Relaxed structures: P-4m2 CdZnTe2(112) [zincblende (110)] on I41/amd ZrSiO4(110)

1 cell of CdZnTe2(112) on 2 of ZrSiO4(110), with [1-10] along [001]; the film is strained by +4.5% and −4.4% in the plane and +0.5% along its normal. The learned potential PET-MAD placed the film on the substrate, for up to three pairs of terminations. DFT then relaxed up to 6 Å on each side of the interface, with the rest of the substrate held and the rest of the film rigid, and the same atoms of each slab alone.

The strained slab of P-4m2 CdZnTe2(112) [zincblende (110)] alone (10 Cd, 20 Te and 10 Zn atoms), relaxed in r2SCAN+rVV10:
40
Lattice="3.233 5.0422 0 -7.8639 5.0422 0 0 0 34.56" pbc="T T F"
Te 1.512 6.018 6.89
Te -2.747 8.514 7.043
Cd -3.258 3.188 7.657
Zn -7.122 5.725 7.722
Cd 0.599 4.887 9.295
Te -6.012 7.38 9.385
Zn -3.328 7.416 9.355
Te -2.24 4.975 9.527
Te -2.457 8.652 11.558
Zn -3.009 3.642 11.689
Cd -6.989 6.125 11.707
Te 1.279 6.225 11.718
Te -2.128 4.905 13.828
Zn 0.544 4.934 13.915
Cd -3.406 7.436 13.91
Te -6.236 7.535 14.001
Te 1.419 6.189 16.074
Cd -3.093 3.677 16.157
Zn -7.006 6.218 16.162
Te -2.689 8.818 16.248
Te -6.132 7.472 18.321
Cd 0.454 4.96 18.404
Zn -3.459 7.501 18.409
Te -2.376 5.059 18.494
Te -2.585 8.756 20.568
Cd 0.768 1.202 20.651
Zn -3.146 3.742 20.656
Te 1.171 6.343 20.741
Te -2.271 4.997 22.814
Zn 0.401 5.026 22.902
Cd -3.549 7.527 22.897
Te 1.482 2.58 23.012
Te -1.948 1.263 25.045
Zn 0.726 1.289 25.222
Cd -3.193 3.821 25.235
Te -6.044 3.884 25.206
Cd 0.086 4.636 26.914
Zn -3.852 7.219 26.859
Te -6.379 7.326 27.53
Te -2.57 5.09 27.67
